Relaxed structures: Pnma PrScO3(101) on Cmcm AgCuS(010)

1 cell of PrScO3(101) on 2 of AgCuS(010), with [010] along [100]; the film is strained by +0.5% and −2.1% in the plane and +0.5% along its normal. The learned potential PET-MAD placed the film on the substrate, for up to three pairs of terminations. DFT then relaxed up to 6 Å on each side of the interface, with the rest of the substrate held and the rest of the film rigid, and the same atoms of each slab alone.

The interface (28 Ag, 28 Cu, 60 O, 20 Pr, 28 S and 20 Sc atoms), relaxed in r2SCAN+rVV10:
184
Lattice="7.8679 0 0 0 8.1124 0 0 0 57.6" pbc="T T F"
S 0.013 6.081 6.821
S 3.947 6.081 6.821
Cu 1.98 6.078 7.878
Cu 5.914 6.078 7.878
Ag 0.013 4.114 8.242
Ag 3.947 4.114 8.242
Ag 0.008 8.044 8.246
Ag 3.942 8.044 8.246
Cu 1.973 2.011 8.772
Cu 5.907 2.011 8.772
S 0.005 2.028 9.527
S 3.939 2.028 9.527
S 1.974 6.084 10.223
S 5.908 6.084 10.223
Cu 0.008 6.078 11.302
Cu 3.942 6.078 11.302
Ag 1.974 4.082 11.625
Ag 5.908 4.082 11.625
Ag 1.966 8.078 11.639
Ag 5.9 8.078 11.639
Cu 3.933 2.024 11.85
Cu 7.867 2.024 11.85
S 1.967 2.028 12.943
S 5.901 2.028 12.943
S 0 6.084 13.58
S 3.934 6.084 13.58
Cu 1.967 6.084 14.665
Cu 5.901 6.084 14.665
Ag 0 0 14.941
Ag 3.934 0 14.941
Ag 0 4.056 14.941
Ag 3.934 4.056 14.941
Cu 1.967 2.028 15.217
Cu 5.901 2.028 15.217
S 0 2.028 16.302
S 3.934 2.028 16.302
S 1.967 6.084 16.939
S 5.901 6.084 16.939
Cu 0 6.084 18.024
Cu 3.934 6.084 18.024
Ag 1.967 0 18.3
Ag 5.901 0 18.3
Ag 1.967 4.056 18.3
Ag 5.901 4.056 18.3
Cu 0 2.028 18.576
Cu 3.934 2.028 18.576
S 1.967 2.028 19.662
S 5.901 2.028 19.662
S 0 6.084 20.298
S 3.934 6.084 20.298
Cu 1.967 6.084 21.383
Cu 5.901 6.084 21.383
Ag 0 0 21.66
Ag 3.934 0 21.66
Ag 0 4.056 21.66
Ag 3.934 4.056 21.66
Cu 1.967 2.028 21.936
Cu 5.901 2.028 21.936
S 0 2.028 23.021
S 3.934 2.028 23.021
S 1.967 6.084 23.657
S 5.901 6.084 23.657
Cu 3.971 6.21 24.718
Ag 1.912 0.066 24.93
Ag 5.914 4.113 25.048
Cu 0.073 6.114 24.977
Ag 2.078 4.118 25.116
Ag 5.998 8.1 25.065
Cu 3.99 2.032 25.248
Cu 0.082 2.092 25.33
S 5.928 2.07 26.339
S 2.079 2.032 26.405
S 3.627 6.382 26.977
S 7.224 6.415 27.159
Ag 0.21 4.072 27.346
Cu 1.507 6.462 27.276
Ag 0.121 0.433 28.211
Ag 3.891 4.356 28.295
Cu 6.042 2.481 28.531
Cu 2.293 2.105 28.727
Cu 4.392 6.967 28.849
S 0.241 2.641 29.495
S 4.189 2.448 29.772
Ag 2.167 7.614 29.951
O 4.981 7.111 30.538
O 0.032 7.165 30.575
Pr 6.492 5.2 30.9
Pr 6.411 0.785 31.145
O 6.403 3.097 32.017
O 0.664 4.949 32.323
O 4.279 4.953 32.362
O 2.478 7.562 32.358
Sc 4.424 2.989 32.623
Sc 0.604 6.976 32.581
Sc 4.342 6.955 32.561
Sc 0.498 2.99 32.677
O 6.406 6.674 32.841
O 0.121 0.945 32.987
O 4.824 0.935 32.984
O 2.464 2.741 33.16
Pr 2.482 0.729 34.422
Pr 2.485 4.872 34.362
O 0.047 3.365 34.613
O 4.882 3.352 34.611
O 0.937 6.666 34.63
O 4.018 6.677 34.623
Pr 6.394 1.233 34.804
Pr 6.392 5.251 34.793
O 6.406 7.359 36.048
O 0.911 1.024 36.25
O 4.037 1.023 36.256
O 2.473 3.577 36.329
Sc 0.506 3.058 36.631
Sc 4.439 3.059 36.631
Sc 0.506 7.111 36.632
Sc 4.439 7.114 36.632
O 6.406 2.541 36.934
O 0.092 5.092 37.011
O 4.854 5.094 37.011
O 2.472 6.895 37.222
Pr 2.473 0.967 38.393
Pr 2.472 4.934 38.494
O 0.949 2.781 38.664
O 3.995 2.783 38.664
O 0.059 7.528 38.653
O 4.885 7.53 38.652
Pr 6.407 5.375 38.824
Pr 6.407 1.233 38.922
O 6.407 3.413 40.094
O 0.92 5.216 40.308
O 4.024 5.217 40.308
O 2.473 7.772 40.383
Sc 0.506 3.194 40.686
Sc 4.439 3.197 40.685
Sc 0.506 7.253 40.684
Sc 4.439 7.255 40.684
O 6.406 6.736 40.987
O 0.092 1.175 41.064
O 4.854 1.177 41.065
O 2.472 2.978 41.276
Pr 2.473 5.162 42.446
Pr 2.472 1.017 42.547
O 0.059 3.611 42.706
O 4.885 3.613 42.705
O 0.949 6.977 42.718
O 3.995 6.978 42.717
Pr 6.407 1.458 42.877
Pr 6.407 5.429 42.975
O 6.407 7.609 44.147
O 0.92 1.3 44.361
O 4.024 1.301 44.361
O 2.473 3.855 44.436
Sc 0.506 3.337 44.738
Sc 4.439 3.338 44.737
Sc 0.506 7.39 44.739
Sc 4.439 7.393 44.739
O 6.406 2.819 45.04
O 0.092 5.371 45.118
O 4.854 5.373 45.118
O 2.472 7.129 45.258
Pr 2.474 1.086 46.614
Pr 2.474 5.256 46.629
O 0.168 7.83 46.726
O 4.777 7.832 46.725
O 0.987 3.076 46.794
O 3.957 3.08 46.794
Pr 6.408 5.548 46.943
Pr 6.408 1.386 47.022
O 6.407 3.538 48.327
O 0.908 5.377 48.528
O 4.037 5.378 48.532
O 2.472 7.717 48.453
Sc 0.551 3.345 48.704
Sc 4.394 3.345 48.703
O 6.404 7.004 48.744
Sc 0.415 7.458 48.875
Sc 4.528 7.459 48.877
O 0.451 1.398 49.064
O 4.49 1.398 49.062
O 2.47 3.307 49.807
Pr 2.472 1.005 50.536
Pr 2.473 5.628 50.467
O 1.05 7.308 50.813
O 3.888 7.312 50.814

The strained slab of Pnma PrScO3(101) alone (60 O, 20 Pr and 20 Sc atoms), relaxed in r2SCAN+rVV10:
100
Lattice="7.8679 0 0 0 8.1124 0 0 0 33.6" pbc="T T F"
O 0.017 7.142 6.688
O 4.982 7.142 6.688
Pr 6.434 5.343 7.024
Pr 6.433 0.684 7.132
O 6.433 3.025 7.681
O 0.597 4.935 8.45
O 4.402 4.935 8.45
Sc 0.63 6.991 8.62
Sc 4.369 6.992 8.62
O 2.499 7.45 8.735
Sc 0.479 2.991 8.797
Sc 4.521 2.991 8.797
O 0.133 0.962 9.026
O 4.866 0.963 9.026
O 6.434 6.743 9.018
O 2.5 2.786 9.183
Pr 2.499 0.78 10.541
Pr 2.5 4.94 10.45
O 0.033 3.301 10.702
O 4.966 3.301 10.702
O 0.874 6.613 10.765
O 4.125 6.614 10.766
Pr 6.434 1.151 10.907
Pr 6.434 5.295 10.915
O 6.434 7.354 12.225
O 0.934 1.002 12.355
O 4.065 1.003 12.354
O 2.5 3.55 12.443
Sc 0.533 3.031 12.745
Sc 4.467 3.032 12.745
Sc 0.534 7.084 12.746
Sc 4.467 7.087 12.746
O 6.433 2.514 13.048
O 0.119 5.065 13.125
O 4.881 5.067 13.125
O 2.499 6.868 13.336
Pr 2.5 0.94 14.507
Pr 2.5 4.907 14.608
O 0.977 2.754 14.778
O 4.022 2.756 14.778
O 0.087 7.501 14.767
O 4.912 7.503 14.766
Pr 6.434 5.348 14.938
Pr 6.434 1.206 15.035
O 6.435 3.386 16.208
O 0.948 5.189 16.422
O 4.052 5.191 16.422
O 2.5 7.745 16.496
Sc 0.534 3.167 16.799
Sc 4.467 3.17 16.799
Sc 0.533 7.226 16.798
Sc 4.467 7.228 16.798
O 6.433 6.709 17.101
O 0.119 1.149 17.178
O 4.881 1.15 17.178
O 2.499 2.951 17.39
Pr 2.5 5.135 18.56
Pr 2.5 0.99 18.661
O 0.087 3.584 18.82
O 4.912 3.586 18.819
O 0.977 6.95 18.832
O 4.022 6.952 18.831
Pr 6.434 1.431 18.991
Pr 6.434 5.402 19.089
O 6.435 7.582 20.261
O 0.948 1.273 20.475
O 4.052 1.274 20.475
O 2.5 3.828 20.55
Sc 0.533 3.31 20.852
Sc 4.467 3.311 20.851
Sc 0.534 7.363 20.853
Sc 4.467 7.366 20.852
O 6.433 2.792 21.154
O 0.119 5.344 21.232
O 4.881 5.346 21.232
O 2.499 7.103 21.372
Pr 2.502 1.059 22.727
Pr 2.502 5.229 22.743
O 0.195 7.803 22.84
O 4.804 7.805 22.839
O 1.014 3.049 22.908
O 3.985 3.054 22.908
Pr 6.436 1.359 23.136
Pr 6.435 5.521 23.057
O 6.434 3.511 24.441
O 0.936 5.35 24.642
O 4.065 5.351 24.645
O 2.499 7.69 24.567
Sc 0.579 3.318 24.818
Sc 4.422 3.318 24.817
O 6.432 6.977 24.858
Sc 0.442 7.431 24.989
Sc 4.555 7.432 24.991
O 0.479 1.371 25.178
O 4.517 1.371 25.176
O 2.498 3.28 25.921
Pr 2.499 0.978 26.65
Pr 2.5 5.601 26.581
O 1.077 7.281 26.927
O 3.915 7.285 26.928

The interface (28 Ag, 28 Cu, 60 O, 20 Pr, 28 S and 20 Sc atoms), relaxed in r2SCAN+rVV10:
184
Lattice="7.8679 0 0 0 8.1124 0 0 0 57.6" pbc="T T F"
S 0.013 6.081 7.126
S 3.947 6.081 7.126
Cu 1.98 6.078 8.183
Cu 5.914 6.078 8.183
Ag 0.013 4.114 8.547
Ag 3.947 4.114 8.547
Ag 0.008 8.044 8.551
Ag 3.942 8.044 8.551
Cu 1.973 2.011 9.078
Cu 5.907 2.011 9.078
S 0.005 2.028 9.833
S 3.939 2.028 9.833
S 1.974 6.084 10.528
S 5.908 6.084 10.528
Cu 0.008 6.078 11.607
Cu 3.942 6.078 11.607
Ag 1.974 4.082 11.93
Ag 5.908 4.082 11.93
Ag 1.966 8.078 11.944
Ag 5.9 8.078 11.944
Cu 3.933 2.024 12.156
Cu 7.867 2.024 12.156
S 1.967 2.028 13.249
S 5.901 2.028 13.249
S 0 6.084 13.885
S 3.934 6.084 13.885
Cu 1.967 6.084 14.97
Cu 5.901 6.084 14.97
Ag 0 0 15.246
Ag 3.934 0 15.246
Ag 0 4.056 15.246
Ag 3.934 4.056 15.246
Cu 1.967 2.028 15.523
Cu 5.901 2.028 15.523
S 0 2.028 16.608
S 3.934 2.028 16.608
S 1.967 6.084 17.244
S 5.901 6.084 17.244
Cu 0 6.084 18.329
Cu 3.934 6.084 18.329
Ag 1.967 0 18.605
Ag 5.901 0 18.605
Ag 1.967 4.056 18.605
Ag 5.901 4.056 18.605
Cu 0 2.028 18.882
Cu 3.934 2.028 18.882
S 1.967 2.028 19.967
S 5.901 2.028 19.967
S 0 6.084 20.603
S 3.934 6.084 20.603
Cu 1.967 6.084 21.689
Cu 5.901 6.084 21.689
Ag 0 0 21.965
Ag 3.934 0 21.965
Ag 0 4.056 21.965
Ag 3.934 4.056 21.965
Cu 1.967 2.028 22.241
Cu 5.901 2.028 22.241
S 0 2.028 23.326
S 3.934 2.028 23.326
S 1.967 6.084 23.963
S 5.901 6.084 23.963
Ag 5.842 0.086 25.139
Cu 0.016 6.202 25.086
Cu 3.975 6.162 25.192
Ag 1.972 0.043 25.271
Ag 1.911 4.124 25.379
Ag 5.882 4.155 25.467
Cu 3.868 2.081 25.58
Cu 7.822 2.073 25.592
S 5.84 2.009 26.619
S 1.918 2.063 26.645
S 3.435 6.213 27.406
S 7.705 6.568 27.399
Cu 5.56 6.359 27.542
Ag 7.05 4.238 28.204
Ag 3.818 0.023 28.813
Cu 5.779 2.029 28.86
Cu 1.92 2.122 28.868
Cu 1.155 5.814 28.919
Ag 4.027 4.453 29.059
Ag 7.795 8.099 29.448
S 7.786 2.447 29.799
S 3.88 2.147 29.968
O 2.101 5.155 30.326
Pr 1.939 3.356 31.849
Pr 1.976 6.782 31.949
O 0.053 8.035 31.852
O 4.425 4.766 32.046
O 3.888 7.952 31.958
Pr 5.932 2.942 32.124
O 7.45 4.797 32.073
Pr 5.905 6.727 32.278
O 5.913 0.933 33.473
O 0.468 2.609 33.588
O 3.456 2.607 33.592
O 1.984 5.112 33.642
Sc 3.957 0.616 33.865
Sc 7.857 0.624 33.869
Sc 4.004 4.636 34.059
Sc 7.822 4.657 34.07
O 1.97 0.168 34.324
O 5.916 3.989 34.34
O 4.395 6.644 34.417
O 7.428 6.669 34.376
Pr 1.981 2.438 35.683
Pr 1.993 6.453 35.851
O 4.32 1.014 35.988
O 7.513 1.016 35.981
O 0.5 4.311 36.037
O 3.474 4.297 36.036
Pr 5.917 7.034 36.185
Pr 5.913 2.78 36.323
O 5.92 4.984 37.44
O 1.985 1.23 37.729
O 0.432 6.787 37.654
O 3.537 6.788 37.654
Sc 0.018 0.712 38.031
Sc 3.951 0.713 38.03
Sc 0.018 4.765 38.032
Sc 3.952 4.768 38.031
O 5.918 0.195 38.333
O 4.366 2.748 38.411
O 7.472 2.746 38.41
O 1.984 4.549 38.622
Pr 1.985 6.733 39.792
Pr 1.984 2.587 39.893
O 0.461 0.435 40.064
O 3.507 0.437 40.063
O 4.397 5.184 40.051
O 7.44 5.182 40.052
Pr 5.919 3.029 40.224
Pr 5.919 7 40.321
O 5.92 1.067 41.493
O 0.432 2.87 41.707
O 3.537 2.871 41.707
O 1.985 5.426 41.782
Sc 0.018 0.848 42.085
Sc 3.952 0.851 42.085
Sc 0.018 4.907 42.084
Sc 3.951 4.909 42.083
O 5.918 4.39 42.386
O 4.366 6.943 42.464
O 7.472 6.942 42.464
O 1.984 0.632 42.675
Pr 1.985 2.816 43.845
Pr 1.984 6.783 43.947
O 4.397 1.267 44.105
O 7.44 1.265 44.105
O 0.461 4.631 44.117
O 3.507 4.632 44.117
Pr 5.919 7.224 44.277
Pr 5.919 3.083 44.374
O 5.92 5.263 45.547
O 1.983 1.563 45.822
O 0.415 7.043 45.794
O 3.555 7.045 45.794
Sc 0.05 0.975 46.138
Sc 3.916 0.976 46.138
Sc 0.037 4.999 46.101
Sc 3.931 5 46.101
O 5.916 0.396 46.471
O 4.398 2.992 46.468
O 7.438 2.99 46.469
O 1.983 4.78 46.651
Pr 1.985 2.965 48.141
O 4.348 5.288 48.137
O 7.489 5.288 48.137
Pr 1.985 6.851 48.103
O 0.54 0.74 48.177
O 3.424 0.745 48.178
Pr 5.919 3.221 48.334
Pr 5.921 7.026 48.306
O 5.919 1.03 49.635
O 1.984 5.027 49.583
O 0.254 2.921 49.899
O 3.713 2.921 49.9
Sc 4.019 0.942 50.032
Sc 7.817 0.941 50.032
Sc 0.033 5.055 50.15
Sc 3.935 5.055 50.15
O 0.137 7.091 50.234
O 3.825 7.092 50.233
O 5.918 4.796 50.304

The strained slab of Pnma PrScO3(101) alone (60 O, 20 Pr and 20 Sc atoms), relaxed in r2SCAN+rVV10:
100
Lattice="7.8679 0 0 0 8.1124 0 0 0 33.6" pbc="T T F"
O 1.966 3.864 6.973
Pr 1.966 5.928 7.854
Pr 1.967 1.956 8.08
O 0.34 8.11 8.19
O 3.593 8.11 8.19
O 4.428 5.006 8.344
O 7.373 5.007 8.344
Pr 5.901 3.084 8.543
Pr 5.9 6.85 8.552
O 5.901 0.941 9.645
O 0.397 2.619 9.793
O 3.536 2.619 9.793
O 1.967 5.278 10.044
Sc 3.94 0.572 10.183
Sc 7.861 0.572 10.183
Sc 0.015 4.69 10.31
Sc 3.918 4.69 10.309
O 5.901 4.05 10.598
O 4.405 6.703 10.698
O 7.398 6.703 10.7
O 1.967 0.385 10.793
Pr 1.967 2.488 12.014
Pr 1.966 6.545 12.146
O 4.339 1.048 12.288
O 7.462 1.047 12.288
O 0.443 4.329 12.315
O 3.49 4.33 12.315
Pr 5.901 7.046 12.502
Pr 5.901 2.833 12.604
O 5.901 5.01 13.74
O 1.967 1.257 14.028
O 0.414 6.814 13.954
O 3.518 6.815 13.954
Sc 0 0.738 14.33
Sc 3.933 0.739 14.33
Sc 0 4.791 14.332
Sc 3.933 4.794 14.331
O 5.9 0.221 14.633
O 4.348 2.774 14.71
O 7.454 2.773 14.71
O 1.966 4.576 14.922
Pr 1.967 6.76 16.092
Pr 1.966 2.614 16.193
O 0.443 0.461 16.364
O 3.489 0.463 16.363
O 4.379 5.21 16.351
O 7.421 5.208 16.352
Pr 5.901 3.055 16.523
Pr 5.901 7.026 16.621
O 5.901 1.093 17.793
O 0.414 2.897 18.007
O 3.518 2.898 18.007
O 1.967 5.452 18.082
Sc 0 0.875 18.385
Sc 3.933 0.877 18.385
Sc 0 4.934 18.384
Sc 3.933 4.935 18.383
O 5.9 4.417 18.686
O 4.348 6.97 18.764
O 7.454 6.968 18.764
O 1.966 0.659 18.975
Pr 1.967 2.843 20.145
Pr 1.966 6.809 20.247
O 4.379 1.293 20.404
O 7.421 1.292 20.405
O 0.443 4.657 20.417
O 3.489 4.659 20.416
Pr 5.901 7.251 20.577
Pr 5.901 3.109 20.674
O 5.901 5.289 21.846
O 1.965 1.59 22.122
O 0.397 7.07 22.094
O 3.537 7.071 22.094
Sc 0.032 1.001 22.438
Sc 3.898 1.002 22.438
Sc 0.019 5.026 22.401
Sc 3.913 5.027 22.401
O 5.898 0.422 22.771
O 4.38 3.018 22.768
O 7.42 3.017 22.769
O 1.965 4.806 22.951
Pr 1.967 2.992 24.441
O 4.33 5.314 24.437
O 7.47 5.314 24.437
Pr 1.967 6.878 24.403
O 0.522 0.766 24.477
O 3.406 0.772 24.477
Pr 5.9 3.248 24.634
Pr 5.903 7.052 24.605
O 5.901 1.056 25.935
O 1.966 5.054 25.883
O 0.236 2.947 26.199
O 3.695 2.948 26.2
Sc 4.001 0.968 26.332
Sc 7.799 0.967 26.332
Sc 3.917 5.081 26.45
Sc 0.015 5.081 26.45
O 0.118 7.118 26.534
O 3.807 7.118 26.533
O 5.899 4.823 26.604

The interface (28 Ag, 28 Cu, 60 O, 20 Pr, 28 S and 20 Sc atoms), relaxed in r2SCAN+rVV10:
184
Lattice="7.8679 0 0 0 8.1124 0 0 0 57.6" pbc="T T F"
S 0.013 6.081 6.868
S 3.947 6.081 6.868
Cu 1.98 6.078 7.925
Cu 5.914 6.078 7.925
Ag 0.013 4.114 8.288
Ag 3.947 4.114 8.288
Ag 0.008 8.044 8.292
Ag 3.942 8.044 8.292
Cu 1.973 2.011 8.819
Cu 5.907 2.011 8.819
S 0.005 2.028 9.574
S 3.939 2.028 9.574
S 1.974 6.084 10.269
S 5.908 6.084 10.269
Cu 0.008 6.078 11.349
Cu 3.942 6.078 11.349
Ag 1.974 4.082 11.671
Ag 5.908 4.082 11.671
Ag 1.966 8.078 11.686
Ag 5.9 8.078 11.686
Cu 3.933 2.024 11.897
Cu 7.867 2.024 11.897
S 1.967 2.028 12.99
S 5.901 2.028 12.99
S 0 6.084 13.627
S 3.934 6.084 13.627
Cu 1.967 6.084 14.712
Cu 5.901 6.084 14.712
Ag 0 0 14.988
Ag 3.934 0 14.988
Ag 0 4.056 14.988
Ag 3.934 4.056 14.988
Cu 1.967 2.028 15.264
Cu 5.901 2.028 15.264
S 0 2.028 16.349
S 3.934 2.028 16.349
S 1.967 6.084 16.986
S 5.901 6.084 16.986
Cu 0 6.084 18.071
Cu 3.934 6.084 18.071
Ag 1.967 0 18.347
Ag 5.901 0 18.347
Ag 1.967 4.056 18.347
Ag 5.901 4.056 18.347
Cu 0 2.028 18.623
Cu 3.934 2.028 18.623
S 1.967 2.028 19.708
S 5.901 2.028 19.708
S 0 6.084 20.345
S 3.934 6.084 20.345
Cu 1.967 6.084 21.43
Cu 5.901 6.084 21.43
Ag 0 0 21.706
Ag 3.934 0 21.706
Ag 0 4.056 21.706
Ag 3.934 4.056 21.706
Cu 1.967 2.028 21.982
Cu 5.901 2.028 21.982
S 0 2.028 23.067
S 3.934 2.028 23.067
S 1.967 6.084 23.704
S 5.901 6.084 23.704
Cu 3.995 5.819 24.938
Ag 1.569 4.035 24.969
Ag 6.232 4.089 25.032
Cu 0.036 6.328 25.005
Ag 2.215 8.023 25.132
Ag 5.616 8.076 25.077
Cu 7.832 1.856 25.309
Cu 3.896 2.118 25.321
S 1.92 1.993 26.297
S 5.878 2.061 26.292
S 3.449 5.16 27.121
Cu 5.469 5.872 27.26
Cu 1.535 6.122 27.285
S 7.396 6.835 27.389
Cu 1.956 1.985 28.502
Cu 6.046 2.046 28.49
Ag 7.495 4.594 28.607
Ag 3.603 7.226 28.72
S 3.998 1.469 29.213
Ag 4.323 4.196 29.287
Ag 0.578 7.87 29.486
S 0.06 2.4 29.604
O 4.014 6.491 30.951
O 2.532 3.982 31.145
O 5.563 4.001 31.15
Sc 2.26 1.998 31.317
Sc 5.784 1.953 31.334
Sc 2.071 5.936 31.265
Sc 5.989 6.037 31.272
O 0.084 5.676 31.482
O 1.699 8.105 31.518
O 6.255 8.11 31.67
O 4.014 1.783 32.227
Pr 4.032 4.01 33.132
Pr 4.026 7.762 33.118
O 1.512 2.321 33.217
O 6.51 2.352 33.224
O 2.425 5.786 33.247
O 5.627 5.777 33.248
Pr 0.082 0.221 33.331
Pr 0.082 4.248 33.424
O 0.089 6.396 34.692
O 2.495 0.03 34.943
O 5.553 0.03 34.94
O 4.021 2.637 35.056
Sc 2.038 2.053 35.258
Sc 6.004 2.055 35.262
Sc 2.02 6.14 35.294
Sc 6.025 6.14 35.296
O 0.087 1.454 35.567
O 1.613 4.101 35.596
O 6.429 4.103 35.603
O 4.023 5.839 35.753
Pr 4.023 8.063 37.025
Pr 4.022 3.917 37.126
O 2.499 1.765 37.297
O 5.545 1.767 37.296
O 1.61 6.512 37.285
O 6.435 6.513 37.284
Pr 0.089 4.359 37.456
Pr 0.089 0.217 37.554
O 0.09 2.397 38.726
O 2.47 4.2 38.94
O 5.575 4.201 38.94
O 4.023 6.756 39.015
Sc 2.057 2.178 39.318
Sc 5.99 2.181 39.317
Sc 2.056 6.237 39.317
Sc 5.989 6.238 39.316
O 0.088 5.72 39.619
O 1.642 0.159 39.696
O 6.404 0.161 39.697
O 4.022 1.962 39.908
Pr 4.023 4.146 41.078
Pr 4.022 0 41.179
O 1.61 2.595 41.338
O 6.435 2.597 41.337
O 2.499 5.96 41.35
O 5.545 5.962 41.349
Pr 0.089 0.442 41.51
Pr 0.089 4.413 41.607
O 0.09 6.592 42.779
O 2.47 0.283 42.993
O 5.575 0.284 42.993
O 4.023 2.839 43.068
Sc 2.056 2.32 43.37
Sc 5.989 2.321 43.369
Sc 2.057 6.373 43.371
Sc 5.99 6.376 43.371
O 0.088 1.803 43.672
O 1.642 4.355 43.75
O 6.404 4.356 43.75
O 4.022 6.158 43.961
Pr 4.025 0.23 45.154
Pr 4.024 4.148 45.229
O 2.445 2.003 45.42
O 5.601 2.004 45.419
O 1.625 6.807 45.399
O 6.42 6.811 45.398
Pr 0.089 4.555 45.557
Pr 0.09 0.53 45.665
O 0.09 2.613 46.94
O 2.517 4.441 47.024
O 5.535 4.441 47.017
O 4.022 7.086 47.147
Sc 2.04 6.446 47.409
Sc 6.003 6.447 47.409
Sc 2.069 2.447 47.526
Sc 5.976 2.45 47.529
O 0.088 5.861 47.701
O 1.692 0.401 47.936
O 6.357 0.401 47.937
O 4.022 2.079 48.042
Pr 4.019 4.296 49.232
Pr 4.022 8.078 49.206
O 2.568 6.141 49.391
O 5.478 6.136 49.39
O 1.743 2.994 49.536
O 6.304 2.997 49.535
Pr 0.091 1.094 49.659
Pr 0.082 5.258 49.898
O 0.083 7.283 50.717

The strained slab of Pnma PrScO3(101) alone (60 O, 20 Pr and 20 Sc atoms), relaxed in r2SCAN+rVV10:
100
Lattice="7.8679 0 0 0 8.1124 0 0 0 33.6" pbc="T T F"
O 4.042 6.33 6.994
O 1.997 4.014 7.066
O 6.085 4.015 7.066
Sc 2.054 6.052 7.164
Sc 6.029 6.052 7.164
Sc 2.153 2.059 7.314
Sc 5.93 2.059 7.314
O 1.855 0.082 7.461
O 6.228 0.082 7.461
O 0.108 6.088 7.692
O 4.042 1.95 7.774
Pr 4.042 7.855 8.947
Pr 4.042 4.091 9.002
O 1.527 2.289 9.147
O 6.557 2.289 9.147
Pr 0.108 0.076 9.183
Pr 0.108 4.295 9.234
O 2.457 5.804 9.161
O 5.626 5.805 9.161
O 0.108 6.35 10.631
O 2.532 0.015 10.825
O 5.552 0.015 10.824
O 4.042 2.633 10.85
Sc 2.042 2.033 11.166
Sc 6.042 2.033 11.165
Sc 2.054 6.12 11.198
Sc 6.03 6.12 11.198
O 0.108 1.41 11.467
O 1.655 4.078 11.508
O 6.429 4.079 11.507
O 4.042 5.808 11.675
Pr 4.043 8.039 12.919
Pr 4.042 3.893 13.02
O 2.519 1.74 13.191
O 5.564 1.742 13.19
O 1.629 6.487 13.179
O 6.455 6.489 13.178
Pr 0.108 0.193 13.448
Pr 0.108 4.334 13.35
O 0.109 2.373 14.62
O 2.49 4.176 14.834
O 5.594 4.177 14.834
O 4.042 6.731 14.909
Sc 2.076 2.154 15.212
Sc 6.009 2.156 15.212
Sc 2.075 6.213 15.211
Sc 6.009 6.214 15.21
O 0.107 5.696 15.513
O 1.661 0.135 15.591
O 6.423 0.136 15.591
O 4.042 1.938 15.802
Pr 4.043 4.122 16.972
Pr 4.042 8.088 17.074
O 1.629 2.57 17.232
O 6.455 2.572 17.231
O 2.519 5.936 17.244
O 5.564 5.938 17.243
Pr 0.108 0.417 17.404
Pr 0.108 4.388 17.501
O 0.109 6.568 18.674
O 2.49 0.259 18.887
O 5.594 0.26 18.887
O 4.042 2.815 18.962
Sc 2.075 2.296 19.264
Sc 6.009 2.297 19.263
Sc 2.076 6.349 19.265
Sc 6.009 6.352 19.265
O 0.107 1.779 19.566
O 1.661 4.33 19.644
O 6.423 4.332 19.644
O 4.042 6.133 19.855
Pr 4.045 0.205 21.048
Pr 4.044 4.124 21.123
O 2.465 1.979 21.314
O 5.62 1.98 21.313
O 1.644 6.782 21.293
O 6.439 6.787 21.292
Pr 0.108 4.531 21.451
Pr 0.109 0.506 21.559
O 0.109 2.589 22.834
O 2.537 4.416 22.918
O 5.555 4.417 22.911
O 4.042 7.061 23.041
Sc 2.059 6.421 23.303
Sc 6.023 6.423 23.303
Sc 2.089 2.423 23.42
Sc 5.995 2.425 23.423
O 0.107 5.836 23.595
O 1.711 0.377 23.83
O 6.376 0.377 23.831
O 4.042 2.055 23.936
Pr 4.038 4.271 25.126
Pr 4.041 8.053 25.1
O 2.587 6.117 25.285
O 5.497 6.111 25.285
O 1.762 2.97 25.431
O 6.323 2.973 25.429
Pr 0.11 1.069 25.553
Pr 0.102 5.234 25.792
O 0.103 7.259 26.611
